Relaxed structures from a DFT study of these cases:
- an O vacancy with added NH near the interface of amorphous Al2O3 on amorphous InGaZnO4
- an O vacancy near the interface of amorphous Al2O3 on amorphous InGaZnO4

They can include metastable forms and reference structures, such as a clean host or a free molecule. Learned potentials proposed many of the starting structures, and made any amorphous part.

A periodic cell (Al52Ga20HIn20NO157Zn20, charge +4), relaxed in r2SCAN:
271
Lattice="11 0 0 0 11 0 0 0 25.6374" pbc="T T T"
O 7.553 9.462 0.246
O 0.276 9.914 0.222
Ga 8.286 3.662 0.316
In 2.565 3.936 0.533
Zn 6.902 0.24 0.597
O 5.661 7.184 0.619
Zn 3.539 0.567 0.687
O 9.02 5.247 0.991
Ga 5.706 5.304 1.031
In 9.42 9.05 0.972
In 10.975 6.118 1.118
In 3.578 7.49 1.092
O 1.409 7.717 1.147
O 5.911 3.202 1.217
O 3.865 5.348 1.42
O 0.43 0.991 1.733
O 3.136 2.195 1.728
O 9.028 2.608 1.698
Zn 10.932 2.92 1.66
O 3.318 9.916 1.713
Zn 1.455 9.647 1.795
O 0.948 4.477 2.182
O 5.862 0.27 2.348
O 9.666 7.495 2.457
O 8.857 10.489 2.472
Ga 5.768 2.099 2.612
O 6.433 5.633 2.79
Zn 8.449 5.767 2.787
Ga 10.39 0.315 3.04
O 4.326 7.756 3.097
Ga 2.843 2.062 3.51
O 0.408 9.736 3.461
Zn 8.813 2.832 3.601
In 4.203 9.934 3.583
Zn 4.935 4.771 3.803
O 1.067 6.709 3.761
O 4.604 2.725 3.947
Ga 10.743 7.968 3.879
In 7.398 10.831 3.916
O 7.088 1.979 3.986
Ga 1.34 4.868 3.991
O 9.355 4.58 4.153
Zn 2.898 7.116 4.249
In 6.056 7.383 4.244
O 1.537 3 4.338
O 2.955 0.522 4.536
O 10.03 1.392 4.478
O 3.208 5.181 4.593
O 5.955 9.512 4.618
O 7.972 7.074 4.912
Zn 1.502 10.184 5.027
O 2.897 8.872 5.068
O 6.218 4.464 5.343
Ga 5.838 2.667 5.49
O 10.642 8.253 5.679
O 8.347 10.245 5.748
Zn 0.317 2.977 5.801
In 8.309 5.173 5.797
O 0.933 4.966 5.976
O 5.03 6.909 6.057
In 9.773 0.586 6.453
In 2.894 4.251 6.548
O 6.829 1.581 6.582
In 8.737 8.245 6.55
Zn 3.067 1.099 6.651
O 4.364 2.603 6.749
Zn 0.353 6.655 6.679
O 0.737 10.815 6.678
In 3.87 8.383 6.845
O 9.9 2.658 7.042
O 4.336 10.515 7.071
O 1.709 2.604 7.315
Zn 5.711 5.591 7.313
O 9.483 6.354 7.333
In 6.641 10.637 7.287
O 7.434 4.614 7.593
O 1.771 7.814 7.567
O 7.122 8.673 7.749
Ga 0.873 9.437 7.885
In 7.968 2.638 8.024
O 8.51 0.523 8.237
O 4.123 4.722 8.201
O 10.192 9.122 8.64
Ga 4.606 2.874 8.74
In 0.193 3.04 8.855
Zn 8.46 5.627 8.917
O 4.274 8.441 8.936
Ga 4.066 10.36 8.947
O 3.721 1.23 9.214
O 2.132 9.938 9.203
O 6.075 6.208 9.274
O 6.432 2.601 9.484
O 9.207 3.723 9.531
Zn 2.357 7.846 9.539
O 5.911 10.437 9.473
O 0.122 1.108 9.593
In 6.365 8.253 9.646
In 9.529 10.89 9.886
Zn 1.921 0.676 10.023
Ga 10.044 7.96 10.138
Ga 4.685 5.423 10.18
O 8.414 7.1 10.229
O 1.315 4.002 10.336
O 0.621 7.132 10.37
Zn 5.926 1.03 10.534
O 4.316 3.63 10.499
O 3.241 6.554 10.691
O 7.998 0.902 11.107
In 8.091 3.059 11.156
Ga 2.734 3.227 11.309
O 9.846 9.428 11.333
O 2.355 1.49 11.709
In 1.387 5.72 11.668
Zn 7.476 6.385 11.93
O 5.905 8.589 11.923
O 3.333 9.36 11.899
O 10.127 2.27 12.005
O 5.45 5.992 11.952
Ga 4.279 7.579 11.953
H 7.999 0.713 12.061
O 5.161 1.177 12.267
O 8.126 4.628 12.392
Zn 4.873 10.326 12.577
O 2.692 4.408 12.7
N 10.402 1.444 12.866
Ga 1.343 1.149 13.136
Ga 9.782 8.868 13.082
O 8.262 7.765 13.187
Zn 4.38 4.994 13.373
O 3.264 7.244 13.441
O 0.516 8.114 13.358
Ga 2.246 8.975 13.361
O 0.193 5.455 13.452
O 7.7 2.133 13.633
Ga 5.832 2.025 13.712
Ga 6.674 8.45 13.797
O 5.848 3.842 13.93
Al 7.711 4.043 14.029
O 1.489 10.609 13.981
O 6.212 10.197 14.107
O 0.928 2.538 14.236
Al 10.981 4.012 14.388
O 9.513 9.968 14.515
Al 0.498 6.808 14.575
In 9.186 1.094 14.866
O 9.327 3.671 14.883
O 7.45 5.557 15.004
O 3.089 9.128 15.093
O 5.708 7.583 15.199
Al 3.618 7.426 15.312
O 5.269 1.445 15.397
O 4.129 5.648 15.355
O 1.911 6.633 15.549
O 10.116 7.169 15.57
Al 6.116 10.917 15.723
O 3.021 3.338 15.819
Al 5.829 5.669 15.822
Al 1.956 10.318 15.765
O 0.643 4.255 16.032
Al 9.802 8.946 15.985
Al 1.359 2.472 16.123
Al 2.481 5.005 16.073
Al 8.542 6.467 16.124
O 7.774 0.276 16.245
O 2.192 0.952 16.276
O 8.153 8.278 16.314
O 10.501 1.862 16.419
O 0.414 9.593 16.396
Al 4.545 2.736 16.458
Al 9.661 3.458 16.772
O 5.716 4.076 16.769
O 5.459 9.709 16.8
Al 6.498 8.225 16.941
O 8.865 5.062 17.192
O 7.999 2.724 17.277
O 6.693 6.389 17.322
O 3.886 7.596 17.273
O 2.672 10.098 17.637
Al 7.222 4.255 17.67
Al 7.844 1.071 17.842
O 2.476 5.176 17.834
Al 4.135 9.238 17.868
O 4.233 1.897 17.953
O 1.484 2.556 18.048
Al 0.912 9.526 18.131
Al 2.58 1.003 18.167
Al 2.709 6.819 18.382
O 10.255 3.447 18.524
O 1.343 7.885 18.557
O 10.174 9.054 18.642
O 6.412 0.472 18.653
Al 10.859 1.752 18.74
Al 1.14 4.275 18.686
O 6.723 8.473 18.712
O 0.862 0.184 18.831
O 9.305 0.762 18.767
O 0.079 5.688 18.888
Al 7.182 6.767 19.166
Al 9.42 5.002 19.254
O 8.917 6.788 19.312
Al 10.669 7.384 19.3
O 7.435 4.702 19.351
Al 5.055 1.461 19.508
O 4.51 9.287 19.634
Al 9.444 10.259 19.706
Al 6.337 9.921 19.826
O 3.288 0.814 19.898
O 3.436 6.693 19.976
O 5.919 6.351 20.339
O 1.875 4.209 20.36
O 0.445 1.891 20.477
O 5.946 2.762 20.455
O 7.95 10.162 20.532
Al 0.965 0.166 20.748
Al 6.117 4.587 20.809
Al 4.823 7.719 20.768
O 2.014 9.7 20.831
O 5.524 0.307 20.902
O 9.755 4.671 20.967
O 0.078 7.419 21.023
Al 3.713 10.39 20.982
Al 2.936 5.439 21.104
O 10.416 10.375 21.118
Al 1.3 2.971 21.512
O 6.187 8.739 21.456
O 4.367 4.545 21.668
Al 6.571 1.631 21.824
Al 0.049 5.736 21.85
Al 1.631 8.135 21.782
O 3.597 8.263 22.009
O 8.237 2.316 22.236
O 1.82 6.264 22.187
Al 7.567 9.589 22.162
O 7.166 4.832 22.304
Al 8.84 4.157 22.403
O 2.691 2.438 22.527
O 1 0.444 22.554
O 0.45 3.967 22.652
O 3.837 10.9 22.779
Al 10.594 10.223 22.897
O 6.978 0.09 23.023
Al 4.13 3.353 22.957
O 9.043 9.051 23.011
O 5.59 2.368 23.148
O 9.779 5.887 23.126
Al 2.462 0.841 23.329
O 0.762 8.839 23.276
O 5.019 6.449 23.579
Al 4.144 7.923 23.636
Al 6.563 5.746 23.703
Al 5.329 10.838 23.739
Al 8.692 1.692 23.847
Al 9.274 7.425 23.759
O 9.99 0.516 24.198
O 9.302 3.494 24.196
O 7.577 7.137 24.212
O 5.368 9.131 24.238
Al 0.081 3.948 24.34
O 4.056 3.47 24.732
O 2.849 8.076 24.796
O 2.141 0.563 24.996
Al 5.714 2.651 25.036
Al 1.06 8.388 25
O 6.658 4.573 25.087
O 5.183 0.809 25.244
O 7.504 1.934 25.18
O 1.036 5.148 25.198
O 10.294 7.638 25.21
Al 6.548 8.215 25.185
O 0.555 2.6 25.381
Al 0.428 0.765 25.499

A periodic cell (Al52Ga20HIn20NO157Zn20, charge +3, net moment 1 μB), relaxed in r2SCAN:
271
Lattice="11 0 0 0 11 0 0 0 25.6374" pbc="T T T"
O 7.566 9.468 0.234
O 0.287 9.922 0.223
Ga 8.287 3.684 0.31
In 2.572 3.95 0.509
Zn 6.913 0.245 0.593
O 5.67 7.186 0.601
Zn 3.543 0.563 0.683
Ga 5.707 5.309 1.025
O 9.018 5.27 0.996
In 9.431 9.065 0.977
In 10.978 6.132 1.131
In 3.585 7.51 1.079
O 1.412 7.724 1.135
O 5.91 3.211 1.196
O 3.864 5.363 1.392
Zn 10.938 2.929 1.648
O 3.345 9.855 1.626
O 0.435 1.003 1.725
O 3.13 2.217 1.679
O 9.037 2.626 1.675
Zn 1.473 9.653 1.803
O 0.948 4.481 2.179
O 5.855 0.271 2.321
O 9.667 7.516 2.465
O 8.859 10.519 2.457
Ga 5.765 2.102 2.588
O 6.43 5.633 2.784
Zn 8.447 5.793 2.8
Ga 10.401 0.323 3.036
O 4.324 7.749 3.09
Ga 2.831 2.069 3.466
O 0.419 9.75 3.462
In 4.216 9.928 3.524
Zn 8.798 2.842 3.579
O 1.066 6.731 3.729
Zn 4.934 4.774 3.798
O 7.088 1.987 3.938
O 4.592 2.732 3.907
Ga 10.75 7.993 3.89
In 7.394 10.848 3.916
Ga 1.349 4.889 3.977
O 9.341 4.58 4.156
O 2.933 0.455 4.298
Zn 2.889 7.142 4.261
In 6.042 7.389 4.257
O 1.574 3.022 4.358
O 10.055 1.421 4.461
O 3.208 5.21 4.573
O 5.956 9.514 4.588
O 7.961 7.062 4.903
Zn 1.557 10.243 5.019
O 2.91 8.882 5.08
O 6.181 4.443 5.348
Ga 5.769 2.645 5.484
O 10.638 8.27 5.688
O 8.376 10.233 5.701
Zn 0.249 3.021 5.751
In 8.281 5.161 5.798
O 0.91 4.992 5.936
O 5.028 6.92 6.073
In 9.775 0.592 6.426
O 6.829 1.561 6.495
In 2.87 4.24 6.5
In 8.713 8.259 6.541
O 4.273 2.564 6.696
Zn 0.331 6.663 6.68
O 0.789 10.851 6.694
In 3.874 8.404 6.864
Zn 2.915 1.118 7.011
O 9.847 2.666 7.013
O 4.316 10.517 7.124
O 1.616 2.672 7.307
Zn 5.673 5.564 7.314
O 9.456 6.371 7.32
In 6.597 10.675 7.31
O 7.41 4.618 7.59
O 1.764 7.807 7.562
O 7.095 8.708 7.745
Ga 0.861 9.425 7.872
In 7.926 2.63 8.027
O 8.494 0.506 8.162
O 4.08 4.696 8.174
O 10.173 9.128 8.618
Ga 4.546 2.835 8.715
In 0.175 3.07 8.835
Zn 8.425 5.651 8.905
O 4.255 8.451 8.966
Ga 4.051 10.37 9.02
O 3.488 1.229 9.067
O 2.083 9.906 9.237
O 6.28 2.453 9.261
O 6.038 6.204 9.27
O 9.229 3.809 9.477
Zn 2.337 7.833 9.544
In 6.346 8.253 9.643
O 5.882 10.455 9.553
O 0.06 1.171 9.657
In 9.47 10.91 9.86
Zn 1.817 0.618 10.092
Ga 10.038 7.965 10.124
Ga 4.672 5.382 10.186
O 8.388 7.122 10.223
O 0.597 7.095 10.345
O 1.295 3.953 10.375
O 4.282 3.59 10.478
Zn 6.282 1.055 10.61
O 3.234 6.536 10.688
O 8.21 1.086 11.048
In 8.503 3.085 11.27
Ga 2.727 3.168 11.336
O 9.868 9.43 11.314
In 1.4 5.69 11.65
O 2.317 1.433 11.754
Zn 7.465 6.377 11.931
O 5.901 8.563 11.934
O 3.337 9.348 11.898
O 5.443 5.965 11.952
Ga 4.274 7.553 11.956
H 9.607 0.949 12.204
O 5.244 1.176 12.231
O 8.137 4.651 12.443
O 10.284 2.721 12.501
Zn 4.899 10.337 12.504
N 10.37 1.417 12.73
O 2.728 4.39 12.692
Ga 9.786 8.866 13.059
Ga 1.294 1.136 13.206
O 8.263 7.772 13.193
Zn 4.422 4.922 13.377
O 0.228 5.412 13.424
O 3.261 7.242 13.445
O 0.511 8.091 13.355
Ga 2.25 8.96 13.362
Ga 5.917 1.967 13.705
O 7.782 2.116 13.781
Ga 6.668 8.456 13.792
O 5.891 3.788 13.93
O 1.46 10.568 13.993
Al 7.741 4.027 14.075
O 6.195 10.191 14.119
Al 0.014 3.886 14.249
O 1.114 2.522 14.305
Al 0.504 6.753 14.55
O 9.531 9.98 14.505
O 9.375 3.702 14.906
In 9.172 1.06 14.985
O 7.453 5.544 15.034
O 3.091 9.114 15.104
O 5.727 7.583 15.214
Al 3.618 7.41 15.307
O 5.303 1.439 15.408
O 4.147 5.638 15.35
O 1.914 6.615 15.542
O 10.131 7.153 15.547
Al 6.109 10.899 15.736
Al 1.959 10.301 15.773
O 3.074 3.345 15.873
Al 5.837 5.679 15.852
O 0.639 4.226 16.001
Al 9.825 8.926 15.953
Al 1.43 2.47 16.114
Al 2.477 4.991 16.069
Al 8.566 6.458 16.117
O 7.765 0.212 16.306
O 2.231 0.927 16.295
O 8.185 8.268 16.321
O 10.537 1.839 16.429
O 0.412 9.587 16.414
Al 4.593 2.728 16.471
Al 9.768 3.507 16.73
O 5.752 4.075 16.789
O 5.462 9.696 16.821
Al 6.528 8.232 16.945
O 8.897 5.071 17.208
O 8.057 2.708 17.251
O 6.705 6.402 17.34
O 3.885 7.576 17.276
Al 7.275 4.227 17.66
O 2.674 10.073 17.658
O 2.468 5.172 17.833
Al 7.854 1.075 17.864
Al 4.136 9.214 17.872
O 4.259 1.883 17.963
O 1.511 2.544 18.05
Al 0.916 9.517 18.147
Al 2.601 0.99 18.169
Al 2.708 6.808 18.383
O 10.295 3.452 18.513
O 1.347 7.875 18.57
O 6.427 0.475 18.678
Al 10.878 1.747 18.72
Al 1.15 4.263 18.69
O 6.754 8.482 18.719
O 10.188 9.05 18.68
O 0.871 0.179 18.835
O 9.319 0.766 18.78
O 0.096 5.686 18.917
Al 7.197 6.768 19.158
O 7.459 4.676 19.347
Al 9.435 4.996 19.256
O 8.928 6.779 19.333
Al 10.675 7.382 19.319
Al 5.063 1.449 19.52
O 4.525 9.273 19.636
Al 9.453 10.264 19.718
Al 6.35 9.918 19.831
O 3.297 0.797 19.906
O 3.451 6.686 19.974
O 5.936 6.341 20.327
O 1.892 4.202 20.362
O 0.455 1.894 20.47
O 5.96 2.749 20.459
O 7.958 10.173 20.546
Al 0.973 0.17 20.746
Al 6.136 4.576 20.794
Al 4.842 7.708 20.765
O 2.01 9.694 20.831
O 5.53 0.293 20.916
O 9.767 4.658 20.972
O 0.079 7.418 21.043
Al 3.716 10.365 20.989
Al 2.95 5.434 21.1
O 10.422 10.387 21.129
Al 1.31 2.967 21.51
O 6.206 8.725 21.458
O 4.384 4.539 21.652
Al 6.585 1.618 21.825
Al 1.635 8.136 21.786
Al 0.061 5.731 21.851
O 3.612 8.28 21.996
O 8.248 2.309 22.236
O 1.837 6.265 22.181
Al 7.577 9.585 22.168
O 7.176 4.829 22.296
Al 8.844 4.149 22.401
O 2.707 2.435 22.517
O 1.01 0.453 22.551
O 0.471 3.97 22.654
O 3.839 10.895 22.783
Al 4.147 3.35 22.94
Al 10.604 10.229 22.901
O 6.987 0.085 23.029
O 9.056 9.053 23.013
O 5.602 2.361 23.141
O 9.793 5.885 23.13
Al 2.472 0.845 23.326
O 0.77 8.847 23.278
O 5.029 6.453 23.542
Al 4.152 7.925 23.625
Al 6.572 5.751 23.69
Al 5.335 10.839 23.738
Al 9.286 7.427 23.759
Al 8.7 1.695 23.851
O 9.998 0.52 24.198
O 9.306 3.501 24.189
O 7.584 7.143 24.197
O 5.374 9.131 24.234
Al 0.082 3.961 24.337
O 4.069 3.484 24.71
O 2.849 8.059 24.772
O 2.145 0.571 24.989
Al 5.718 2.652 25.027
Al 1.067 8.392 25.002
O 6.67 4.585 25.076
O 5.187 0.815 25.236
O 7.508 1.939 25.174
O 1.032 5.16 25.199
O 10.296 7.647 25.211
Al 6.561 8.22 25.178
O 0.557 2.608 25.367
Al 0.437 0.773 25.498

A periodic cell (Al52Ga20HIn20NO157Zn20, charge +3, net moment 1 μB), relaxed in r2SCAN:
271
Lattice="11 0 0 0 11 0 0 0 25.6374" pbc="T T T"
O 7.561 9.471 0.239
O 0.282 9.926 0.227
Ga 8.282 3.684 0.304
In 2.567 3.95 0.505
Zn 6.9 0.243 0.607
O 5.662 7.189 0.594
Zn 3.537 0.566 0.681
Ga 5.704 5.312 1.016
O 9.009 5.275 0.979
In 9.425 9.077 0.984
In 10.969 6.139 1.113
In 3.581 7.513 1.085
O 1.41 7.727 1.133
O 5.906 3.218 1.19
O 3.861 5.364 1.388
Zn 10.936 2.936 1.648
O 0.42 1.009 1.729
O 3.122 2.214 1.684
O 9.034 2.636 1.677
O 3.328 9.881 1.655
Zn 1.46 9.652 1.808
O 0.933 4.501 2.168
O 5.846 0.281 2.332
O 9.657 7.52 2.46
O 8.847 10.523 2.479
Ga 5.757 2.111 2.581
O 6.426 5.647 2.775
Zn 8.438 5.796 2.78
Ga 10.389 0.337 3.048
O 4.309 7.764 3.091
Ga 2.834 2.076 3.474
O 0.407 9.76 3.464
In 4.199 9.949 3.549
Zn 8.796 2.855 3.579
O 1.057 6.756 3.735
Zn 4.928 4.786 3.784
O 7.083 2.006 3.93
O 4.592 2.749 3.898
Ga 10.727 8.003 3.891
In 7.386 10.866 3.947
Ga 1.334 4.914 3.963
O 9.333 4.599 4.149
O 1.568 3.047 4.329
Zn 2.881 7.162 4.273
In 6.032 7.404 4.251
O 2.926 0.49 4.38
O 10.05 1.432 4.481
O 3.199 5.228 4.551
O 5.949 9.522 4.58
O 7.948 7.101 4.911
Zn 1.52 10.236 5.036
O 2.902 8.902 5.093
O 6.184 4.465 5.335
Ga 5.794 2.662 5.471
Zn 0.221 3.009 5.692
O 10.621 8.295 5.686
O 8.36 10.266 5.745
In 8.273 5.197 5.787
O 0.891 5.004 5.925
O 5.011 6.94 6.069
In 9.753 0.608 6.48
O 6.874 1.577 6.473
In 2.858 4.247 6.455
O 4.279 2.58 6.65
In 8.695 8.295 6.558
Zn 0.33 6.688 6.667
O 0.759 10.859 6.706
Zn 2.947 1.107 6.899
In 3.873 8.427 6.878
O 9.841 2.684 6.997
O 4.332 10.535 7.133
O 1.619 2.658 7.233
Zn 5.649 5.579 7.308
O 9.449 6.407 7.305
In 6.596 10.742 7.398
O 7.4 4.658 7.585
O 1.748 7.833 7.574
O 7.081 8.755 7.777
Ga 0.834 9.443 7.896
In 7.926 2.678 8.023
O 4.045 4.705 8.143
O 8.49 0.558 8.264
O 10.148 9.18 8.643
Ga 4.494 2.852 8.662
In 0.224 3.116 8.754
Zn 8.412 5.713 8.876
O 3.431 1.262 9.015
O 4.229 8.489 8.981
Ga 4.017 10.412 9.028
O 6.222 2.43 9.148
O 6.005 6.23 9.261
O 2.055 9.94 9.254
O 9.296 3.9 9.396
Zn 2.322 7.855 9.562
O 5.84 10.507 9.605
O 10.99 1.281 9.713
In 6.316 8.28 9.657
Zn 1.759 0.678 10.039
In 9.43 10.997 10.018
Ga 10.023 7.999 10.118
Ga 4.663 5.379 10.182
O 8.377 7.137 10.22
O 1.302 3.986 10.338
O 0.58 7.118 10.361
O 4.28 3.587 10.452
Zn 6.231 1.185 10.598
O 3.224 6.532 10.684
O 8.141 1.236 11.16
In 8.871 3.163 11.229
Ga 2.716 3.178 11.311
O 9.835 9.43 11.341
O 2.333 1.436 11.709
In 1.384 5.695 11.658
Zn 7.463 6.359 11.901
Ga 4.266 7.54 11.949
O 5.894 8.549 11.917
O 3.323 9.311 11.901
O 5.445 5.947 11.951
O 5.17 1.175 12.216
O 8.146 4.619 12.41
Zn 4.891 10.317 12.464
O 10.375 2.738 12.611
O 2.731 4.385 12.682
H 7.878 1.435 12.777
N 10.386 1.4 13.007
Ga 1.296 1.093 13.139
Ga 9.791 8.819 13.073
O 8.251 7.735 13.18
Zn 4.415 4.946 13.385
O 0.188 5.345 13.421
O 0.515 8.024 13.352
Ga 2.245 8.922 13.376
O 3.279 7.208 13.45
O 7.671 1.858 13.663
Ga 5.761 1.977 13.705
Ga 6.665 8.433 13.783
O 5.926 3.772 13.937
Al 7.735 4.085 14.041
O 1.495 10.545 13.992
O 6.176 10.167 14.094
Al 10.955 3.774 14.193
O 1.143 2.453 14.323
O 9.544 9.874 14.54
Al 0.484 6.679 14.551
In 9.303 0.972 14.94
O 9.283 3.555 14.897
O 7.458 5.554 15.026
O 3.097 9.079 15.114
O 5.734 7.565 15.217
O 4.155 5.61 15.35
Al 3.619 7.38 15.311
O 5.282 1.427 15.417
O 1.911 6.576 15.524
O 10.136 7.097 15.574
Al 6.13 10.888 15.707
Al 1.978 10.282 15.772
O 3.068 3.325 15.874
Al 5.841 5.673 15.863
O 0.587 4.179 15.964
Al 9.856 8.867 15.99
Al 1.424 2.434 16.125
Al 2.452 4.959 16.059
Al 8.559 6.44 16.15
O 7.787 0.231 16.251
O 2.248 0.903 16.316
O 8.203 8.244 16.354
O 0.439 9.558 16.419
O 10.556 1.802 16.493
Al 4.582 2.719 16.496
Al 9.752 3.46 16.733
O 5.754 4.06 16.789
O 5.481 9.688 16.807
Al 6.539 8.221 16.944
O 8.887 5.03 17.199
O 8.05 2.681 17.285
O 6.715 6.387 17.338
O 3.896 7.55 17.275
Al 7.272 4.192 17.675
O 2.694 10.047 17.669
Al 7.862 1.036 17.842
O 2.451 5.153 17.821
Al 4.159 9.194 17.867
O 4.265 1.874 17.981
O 1.525 2.532 18.056
Al 2.607 0.969 18.18
Al 0.941 9.495 18.151
Al 2.716 6.784 18.383
O 10.296 3.435 18.519
O 1.355 7.849 18.573
O 6.434 0.445 18.668
Al 10.875 1.72 18.68
Al 1.144 4.238 18.697
O 6.747 8.461 18.72
O 10.199 9.027 18.667
O 0.881 0.16 18.83
O 9.32 0.728 18.769
O 0.096 5.665 18.92
Al 7.198 6.748 19.16
Al 9.438 4.974 19.255
O 8.93 6.761 19.312
Al 10.68 7.361 19.314
O 7.455 4.667 19.353
Al 5.074 1.426 19.526
O 4.531 9.255 19.637
Al 9.457 10.236 19.712
Al 6.354 9.9 19.832
O 3.307 0.774 19.914
O 3.457 6.665 19.974
O 5.938 6.328 20.331
O 1.892 4.188 20.365
O 0.452 1.879 20.453
O 5.963 2.736 20.46
O 7.964 10.141 20.543
Al 0.969 0.16 20.737
Al 6.134 4.564 20.798
Al 4.844 7.693 20.769
O 2.002 9.68 20.824
O 5.545 0.278 20.918
O 9.759 4.654 20.975
O 0.071 7.407 21.041
Al 3.711 10.337 20.992
Al 2.948 5.42 21.104
O 10.423 10.37 21.123
Al 1.301 2.948 21.504
O 6.206 8.711 21.466
O 4.384 4.526 21.656
Al 6.588 1.608 21.824
Al 1.627 8.126 21.783
Al 0.057 5.721 21.852
O 3.609 8.282 21.992
O 8.246 2.303 22.237
O 1.834 6.259 22.179
Al 7.578 9.574 22.17
O 7.173 4.821 22.299
Al 8.84 4.138 22.403
O 1.006 0.446 22.544
O 2.7 2.425 22.515
O 0.466 3.957 22.648
O 3.839 10.887 22.781
Al 4.142 3.334 22.938
Al 10.602 10.224 22.897
O 6.996 0.08 23.031
O 9.057 9.048 23.016
O 5.597 2.343 23.141
O 9.797 5.879 23.138
Al 2.468 0.835 23.322
O 0.77 8.842 23.277
O 5.025 6.459 23.53
Al 4.153 7.934 23.623
Al 6.566 5.753 23.684
Al 5.337 10.844 23.736
Al 9.286 7.422 23.762
Al 8.694 1.684 23.852
O 9.998 0.517 24.198
O 9.303 3.493 24.189
O 7.582 7.143 24.196
O 5.377 9.135 24.232
Al 0.079 3.959 24.332
O 4.065 3.477 24.707
O 2.853 8.072 24.776
O 2.139 0.567 24.987
Al 5.716 2.65 25.026
Al 1.067 8.398 25.003
O 6.663 4.587 25.068
O 5.184 0.812 25.239
O 7.503 1.936 25.177
O 1.031 5.161 25.189
O 10.293 7.654 25.213
Al 6.56 8.223 25.177
O 0.558 2.61 25.368
Al 0.433 0.775 25.5
